Relaxed structures from a DFT study of an O vacancy near the interface of amorphous Al2O3 on amorphous In3GaZn2O8

They can include metastable forms and reference structures, such as a clean host or a free molecule. Learned potentials proposed many of the starting structures, and made any amorphous part.

A periodic cell (Al104Ga20In60O315Zn40, charge +1, net moment 1 μB), relaxed in HSE06:
539
Lattice="11 11 0 -11 11 0 0 0 26.1985" pbc="T T T"
O -3.463 9.484 0.231
O 0.319 10.135 0.178
O 0.315 21.036 0.2
In -2.709 3.511 0.317
O 7.518 9.453 0.273
In -2.768 14.522 0.413
O -5.444 7.165 0.611
In 2.605 3.719 0.741
O 5.503 7.195 0.658
Zn 3.574 11.428 0.691
In 2.56 14.771 0.658
Zn -4.124 11.234 0.763
Zn 6.915 11.228 0.787
Zn -7.409 11.299 0.754
Ga -5.244 5.29 1.039
O -1.792 16.18 1.037
O -1.852 5.189 1.063
In 3.423 7.484 1.084
O 1.305 7.812 1.125
In -1.625 9.203 1.095
O 6.009 14.183 1.123
Ga -5.281 16.297 1.069
In 3.479 18.457 1.11
In -1.62 20.074 1.094
In -0.099 6.255 1.242
O -5.023 14.211 1.171
O 1.312 18.702 1.151
O 3.884 16.202 1.42
In 0.079 17.013 1.431
O 3.842 5.271 1.497
Zn 0.047 2.274 1.558
O 3.283 9.734 1.583
Zn 0.057 13.374 1.627
O -1.825 2.253 1.68
O -7.708 9.635 1.733
O -1.815 13.251 1.705
Zn 1.356 9.78 1.934
O -7.599 12.966 1.866
Zn -9.65 9.704 1.954
O 3.326 13.003 1.964
O 1.05 14.942 2.266
O -1.582 7.542 2.376
O -5.095 11.088 2.436
O 5.844 11.126 2.436
O -1.553 18.472 2.425
O 1.313 3.441 2.476
O -2.104 10.52 2.641
O 8.87 10.484 2.604
O -10.103 11.688 2.57
O 0.864 11.756 2.599
Zn -2.554 16.707 2.748
O -4.506 5.643 2.782
Zn -2.561 5.675 2.79
In -5.635 13.073 2.797
In 5.391 13.168 2.769
O -4.52 16.686 2.796
O -7.068 7.256 3.161
O 3.801 7.511 3.202
In 4.487 9.581 3.264
Ga -8.693 12.68 3.406
Zn 4.169 16.178 3.431
Zn -2.12 2.653 3.521
Zn 4.168 5.125 3.462
O 0.519 6.387 3.456
Ga 10.369 11.038 3.516
Ga 2.369 12.445 3.495
Zn -2.099 13.677 3.543
O 0.3 9.391 3.63
In -6.738 9.481 3.584
Ga -0.642 11.034 3.616
O 0.575 17.463 3.612
O 0.248 20.379 3.653
O -1.557 4.431 4.024
O -3.818 12.949 3.959
O 7.159 12.917 3.959
O -1.559 15.477 4.025
Ga -0.789 7.681 4.072
Ga -0.784 18.701 4.13
Zn 2.226 7.071 4.195
O -4.876 8.936 4.244
O 6.195 8.932 4.165
In -3.723 10.682 4.162
In 7.341 10.687 4.217
O -7.446 11.423 4.237
O -6.251 14.465 4.206
O 4.75 14.491 4.213
In 0.649 4.365 4.265
O 3.4 11.09 4.331
In 0.67 15.394 4.309
Zn 2.329 18.079 4.287
O -0.973 1.429 4.61
In -4.569 6.905 4.599
In 6.468 6.92 4.613
O -0.927 12.484 4.655
O 2.691 5.284 4.798
O 2.674 16.234 4.827
O 1.817 13.508 4.886
O 1.804 2.551 4.975
O -2.437 7.108 4.971
O -2.445 18.119 5.032
O -8.059 8.7 5.215
Zn 1.352 9.298 5.31
Zn 1.178 20.459 5.404
O -2.106 10.147 5.57
In 6.318 13.833 5.648
In -4.655 13.866 5.632
O -4.114 4.96 5.687
O 8.849 10.136 5.67
O -4.134 15.992 5.706
O -0.091 8.013 5.833
O -0.142 19.043 5.909
Zn 4.329 11.395 6.036
O 6.339 11.429 5.999
Zn -6.659 11.537 6.007
O -4.607 11.505 6.003
In -2.013 4.918 6.062
In -2.021 15.966 6.06
In 3.112 3.873 6.214
O 0.143 4.832 6.233
O 5.104 6.906 6.215
In 3.145 14.83 6.191
O -5.841 6.899 6.263
O 0.122 15.786 6.292
In -1.842 12.024 6.506
In 9.233 12.011 6.529
Zn 1.238 12.484 6.517
Zn 1.22 1.562 6.584
O 4.5 13.289 6.586
O -6.451 13.412 6.635
O -2.875 2.89 6.756
In -2.069 8.376 6.819
O 1.404 10.508 6.754
O -2.828 13.94 6.773
O -9.89 10.631 6.889
In -2.078 19.37 6.902
Zn 0.414 6.521 7.051
In -7.099 8.252 7.093
Zn 0.406 17.516 7.064
Zn -5.126 5.439 7.304
In 3.956 8.138 7.285
Zn -5.144 16.436 7.315
O -0.369 2.078 7.49
O -1.614 6.375 7.619
O 4.34 10.173 7.599
O -6.675 10.288 7.56
O -0.292 12.714 7.598
O 2.125 13.802 7.731
O -1.62 17.371 7.653
O 2.151 2.834 7.789
O 1.859 7.706 7.855
O -3.799 8.719 7.917
O 1.803 18.726 7.856
O 7.181 8.677 8.014
In -4.561 10.737 7.997
In 6.477 10.71 8.01
O 4.165 4.752 8.089
O 4.2 15.646 8.059
Ga 0.996 9.435 8.171
Ga 0.939 20.421 8.232
O -2.649 11.531 8.416
O 8.393 11.521 8.424
O -0.755 9.08 8.698
In -6.982 13.531 8.715
In 4.007 13.495 8.683
O -0.807 20.076 8.789
O -4.162 4.796 8.915
O -5.04 12.7 8.945
O 5.965 12.68 8.91
In 7.787 13.749 8.855
In -3.232 13.766 8.87
O -4.171 15.805 8.931
In 0.379 2.99 9.144
In 0.383 13.95 9.092
Zn -2.348 5.571 9.24
O -6.619 8.01 9.182
O 4.438 7.979 9.328
Zn -2.35 16.561 9.257
O -1.564 3.816 9.72
O -1.535 14.8 9.682
In -4.445 8.109 9.804
O -9.154 9.611 9.831
O 1.843 9.613 9.812
In -7.021 10.07 9.841
Zn 2.283 18.48 9.804
Zn 2.228 7.508 9.87
In 3.986 10.071 9.888
O 3.27 12.005 9.93
In 6.608 8.144 9.969
O -7.691 12.025 9.971
In 4.818 16.178 10.036
In 4.805 5.221 10.062
O -4.911 10.129 10.141
O 6.099 10.178 10.179
In -1.743 11.112 10.208
In 9.268 11.091 10.241
O -0.088 1.262 10.321
Ga -0.861 8.056 10.293
O 1.802 3.77 10.411
O -2.505 7.194 10.366
O -0.126 12.316 10.426
O 1.787 14.749 10.392
O -2.482 18.154 10.436
Ga -0.844 19.033 10.36
O 0.493 6.899 10.626
O 0.535 17.903 10.648
Zn -9.433 11.413 10.661
Zn 1.533 11.423 10.66
O 4.591 14.228 10.696
O -6.406 14.264 10.717
Zn 5.949 12.624 10.918
Zn -5.059 12.657 10.943
O -3.04 12.691 10.902
O 7.963 12.679 10.895
O 3.211 17.293 11.036
O 3.185 6.319 11.074
O -5.009 6.513 11.102
O 6.014 6.469 11.189
O -1.162 9.511 11.48
O -1.177 20.497 11.527
Ga -8.032 13.818 11.586
Ga 2.963 13.821 11.573
In -1.826 2.994 11.899
In 1.397 5.328 11.862
In -1.749 13.941 11.891
In 1.4 16.324 11.855
O -7.283 9.523 12.006
O 3.719 9.526 12.02
Zn -3.168 6.44 12.133
Zn -3.123 17.36 12.183
In -6.533 7.47 12.282
In 4.484 7.472 12.3
O -8.899 12.344 12.303
O 2.117 12.34 12.3
O -0.174 3.991 12.425
O -0.16 15.007 12.467
O -3.084 4.572 12.6
O -4.799 8.525 12.742
O 6.23 8.569 12.685
O -5.656 12.206 12.698
O 5.343 12.228 12.692
O -3.014 15.513 12.658
Zn -5.499 10.316 12.812
Zn 5.503 10.344 12.819
O 2.899 15.143 12.845
O 2.889 4.135 12.862
O -0.986 1.407 13.295
Ga -1.091 8.975 13.281
O -0.96 12.41 13.325
Ga -1.092 19.965 13.318
O -2.321 7.604 13.484
O -2.321 18.58 13.518
Ga 0.834 1.453 13.591
Ga 0.865 12.454 13.606
O 0.61 8.387 13.728
In -8.541 9.449 13.66
In 2.455 9.434 13.659
O 0.612 19.394 13.749
O 0.859 5.682 13.994
O 3.408 7.521 14.008
O 0.877 16.682 14.022
O 3.402 18.534 14.008
Al -0.064 4.227 14.148
Ga -5.096 13.013 14.223
Ga 5.899 13.06 14.204
Al -0.035 15.221 14.197
Al -3.487 4.237 14.286
O -5.325 14.861 14.259
O 5.673 14.898 14.255
Al -3.495 15.184 14.319
Zn 3.845 4.459 14.398
O 7.709 13.43 14.438
Zn 3.839 15.484 14.39
O -3.293 13.394 14.489
In -3.885 8.511 14.604
In 7.111 8.511 14.588
O -9.649 10.972 14.561
O 1.359 10.956 14.555
O 0.915 2.893 14.734
O -4.656 10.462 14.69
O 6.346 10.452 14.684
O -1.583 9.938 14.809
O 9.41 9.944 14.828
O 0.957 13.884 14.756
Al 0.727 7.094 14.944
O -1.583 4.514 14.999
Al 0.739 18.1 14.961
O -1.527 15.461 15.139
In -1.839 12.08 15.228
In 9.136 12.096 15.206
O -3.735 5.718 15.362
O -3.718 16.675 15.377
O -7.947 9.394 15.729
O 3.055 9.369 15.724
O 4.041 5.767 15.92
Al -2.04 5.966 15.948
O -0.814 7.26 15.852
Al -7.369 7.644 15.859
Al 3.627 7.622 15.854
O 5.617 7.674 15.939
O -5.76 12.57 15.946
O 5.259 12.584 15.927
O 4.045 16.782 15.916
O -0.806 18.266 15.868
O -5.389 7.693 15.964
Al -2.036 16.979 15.983
O 1.905 6.869 16.206
O 1.916 17.895 16.222
O 2.998 3.531 16.282
Al -1.246 8.969 16.292
Al -9.188 10.543 16.268
Al 1.823 10.527 16.258
Al -4.852 11.068 16.308
Al 6.147 11.071 16.296
O 3.02 14.541 16.29
Al -1.245 19.974 16.311
Al -5.239 5.871 16.409
Al 5.759 5.853 16.404
Al 1.196 2.654 16.491
Al 1.238 13.652 16.526
O -2.933 8.493 16.622
O 8.067 8.476 16.618
O -0.64 2.087 16.684
Al 2.364 5.192 16.71
O -0.601 13.069 16.701
Al 2.377 16.208 16.702
O -3.17 11.412 16.795
O 7.825 11.423 16.791
O 0.279 9.728 16.919
O 2.068 12.142 16.867
O -8.98 12.162 16.896
O 0.276 20.739 16.937
Al -6.469 13.876 16.96
Al 4.55 13.883 16.953
O 0.655 15.341 17.026
O 0.633 4.316 17.059
O -5.276 15.187 17.235
O 5.737 15.199 17.235
Al -1.224 14.619 17.339
Al -1.233 3.586 17.437
O -5.512 9.862 17.411
O 5.492 9.852 17.39
O -2.117 5.166 17.523
Al -4.472 8.294 17.499
Al 6.527 8.279 17.487
O -2.114 16.201 17.575
O -2.958 13.916 17.802
O -7.166 7.774 17.869
O 3.839 7.756 17.862
O 8.029 13.904 17.863
O -4.379 6.428 17.979
O -4.396 17.421 17.966
Al -3.736 4.485 18.127
Al -3.743 15.474 18.117
O -8.428 10.289 18.224
O 2.581 10.264 18.209
Al -6.935 9.427 18.342
Al 4.075 9.412 18.328
Al 7.908 12.244 18.35
Al -3.094 12.265 18.334
O 4.202 13.04 18.44
O 2.523 5.316 18.462
O -6.818 13.058 18.46
O 2.533 16.329 18.453
Al 0.817 9.636 18.655
Al 2.535 12.143 18.694
Al -8.475 12.164 18.721
Al 0.818 20.649 18.677
O 1.429 13.598 18.763
O 1.407 2.593 18.851
Al 2.685 6.979 18.946
Al 2.684 17.99 18.948
Al 1.085 4.389 19.105
O 1.303 8.016 19.143
Al 1.08 15.4 19.061
O -0.822 3.515 19.227
O 6.793 8.561 19.245
O 6.458 11.624 19.169
O -4.545 11.66 19.161
O -0.797 14.53 19.151
O 1.31 19.035 19.173
O -4.193 8.578 19.252
O -0.863 9.12 19.267
O -1.682 11.916 19.345
O -0.869 20.118 19.264
O 9.311 11.912 19.383
O 0.026 16.792 19.442
O 0.015 5.77 19.479
O 0.781 11.237 19.524
Al -0.125 12.883 19.488
Al -0.127 1.875 19.579
O -10.244 11.224 19.59
Al -3.799 6.853 19.702
Al -3.811 17.829 19.691
O -3.513 4.784 19.887
Al -0.352 7.468 19.911
Al 5.056 12.572 19.947
O -3.528 15.776 19.872
Al -1.584 16.074 19.922
Al -0.358 18.47 19.909
Al -1.582 5.069 20.015
Al -5.946 12.594 19.97
O -2.1 17.842 20.031
O -2.091 6.84 20.061
O -6.495 9.408 20.137
O 4.511 9.404 20.127
Al -1.551 10.388 20.239
Al -4.651 10.046 20.278
Al 6.359 10.025 20.278
Al 9.467 10.375 20.261
O -7.674 11.927 20.403
O 3.345 11.908 20.386
O 3.402 6.815 20.546
O 3.412 17.819 20.545
O 1.805 4.351 20.93
O -5.083 6.447 20.883
O 5.9 6.428 20.871
O 5.88 13.895 20.933
O 1.811 15.344 20.886
O -5.128 13.888 20.978
O 7.953 10.218 21.064
O -3.057 10.261 21.052
O 0.428 12.94 21.229
O 0.413 1.927 21.32
Al -6.201 7.818 21.295
Al 4.791 7.806 21.272
Al -4.896 15.68 21.329
Al 6.107 15.698 21.315
Al 0.926 11.229 21.418
O -5.46 11.423 21.379
O 5.563 11.419 21.395
O 2.049 9.868 21.538
Al -7.23 10.536 21.471
Al 3.766 10.508 21.466
Al -10.076 11.206 21.489
O 0.15 7.47 21.613
O -8.936 9.85 21.564
O -1.194 15.672 21.612
Al 2.916 16.527 21.625
O 0.124 18.46 21.625
O -1.195 4.652 21.703
Al 2.913 5.54 21.655
O -0.615 10.45 21.706
O 10.384 10.405 21.744
O 6.122 8.822 21.954
O -4.87 8.852 21.964
Al 1.347 3.133 22.12
Al 1.332 14.133 22.068
O 4.322 4.617 22.236
O 4.337 15.614 22.206
Al -4.537 12.736 22.314
Al 6.438 12.774 22.251
Al 1.666 8.202 22.383
Al 1.686 19.164 22.388
Al 0.075 16.779 22.503
Al 0.108 5.809 22.563
O -7.405 8.267 22.595
O 3.599 8.319 22.566
Al 7.533 9.537 22.628
Al -3.484 9.641 22.642
O 8.121 13.232 22.727
O -2.877 13.346 22.691
O -3.84 4.838 22.826
O 1.882 6.367 22.819
O -3.855 15.896 22.84
O 1.851 17.31 22.79
Al -2.242 3.998 22.972
O -8.269 13.427 23.03
O 2.735 13.459 22.979
Al -2.206 15.15 22.975
O -7.049 10.935 23.286
O 3.948 10.945 23.274
O 0.593 15.061 23.326
O 0.679 4.107 23.387
Al -0.588 10.073 23.403
O -10.017 11.411 23.44
O 0.971 11.471 23.394
O -2.061 19.844 23.441
Al -0.588 20.93 23.416
O -2.065 8.984 23.476
Al -6.907 14.435 23.541
Al 4.105 14.439 23.515
O 7.025 11.008 23.614
O -4.018 11.132 23.555
O -5.459 13.433 23.705
O 5.55 13.41 23.67
O -1.079 6.049 23.822
Al 2.609 11.899 23.826
O -1.229 16.878 23.759
O 0.691 8.873 23.851
Al -8.383 11.864 23.884
O 0.72 19.783 23.868
O -6.002 6.446 24.093
O 4.948 6.452 24.122
Al -4.456 5.769 24.231
Al -6.89 7.899 24.221
Al 4.079 7.914 24.195
Al 8.358 12.229 24.209
Al -4.51 16.768 24.25
Al -5.623 10.808 24.331
Al 5.362 10.79 24.332
Al -2.492 12.571 24.256
Al -1.776 7.474 24.412
Al -1.81 18.355 24.433
O 9.772 11.232 24.54
O -1.204 11.386 24.539
O -1.672 3.522 24.61
O -1.698 14.386 24.606
O -3.463 7.132 24.828
O -5.654 9.107 24.815
O 5.317 9.099 24.821
O -3.508 18.118 24.862
Al 0.058 3.845 24.992
Al 0.036 14.866 24.963
Al 0.487 0.556 25.317
O 2.751 8.052 25.32
Al 0.491 11.655 25.317
O -7.033 14.422 25.332
O 3.975 14.387 25.301
O 2.786 19.021 25.359
O 2.306 11.673 25.497
O -4.439 4.602 25.565
Al 0.985 8.508 25.604
O -8.692 11.589 25.552
O -3.581 12.817 25.65
O 7.446 12.764 25.628
Al -5.354 13.604 25.606
Al 5.672 13.607 25.574
O -4.456 15.639 25.609
Al 0.981 19.384 25.633
O 0.369 2.268 25.805
O -0.784 7.838 25.841
Al -4.484 8.214 25.811
Al 6.477 8.211 25.83
O -5.839 11.765 25.815
O 5.179 11.775 25.8
O -0.791 18.757 25.802
O 0.419 13.352 25.86
O 0.988 15.952 25.98
O 0.931 4.849 26.182
